Relaxed surfaces of Se2Hf (R-3m)

Miller indices refer to the conventional cell with roughly a = 3.7 Å, c = 18.6 Å. A slab's termination, or an adsorbate's site, needn't be the most stable one. Unless it was free, the lattice is the bulk crystal's, which may come from another functional.

A (0001) slab (2 Hf and 4 Se atoms), relaxed in r2SCAN+rVV10:
6
Lattice="3.7539 0 0 -1.8769 3.251 0 0 0 24.4734" pbc="T T F"
Se 0 0 7.5
Hf 0 2.167 9.058
Se 1.877 1.084 10.615
Se 0 2.167 13.858
Hf 1.877 1.084 15.416
Se 0 0 16.973
